Relaxed structures from a DFT study of the gas-phase abstraction GeCl2 + H → GeCl + HCl

They can include metastable forms and fragments. Learned potentials proposed many of the starting structures.

The reactants' complex (2 Cl, 1 Ge and 1 H atoms, doublet), relaxed in ωB97X-D3(BJ):
4
pbc="F F F"
Cl -1.854 0.507 0.318
Ge 0.002 -0.541 0.08
Cl 1.527 0.623 1.038
H 0.325 -0.59 -1.436
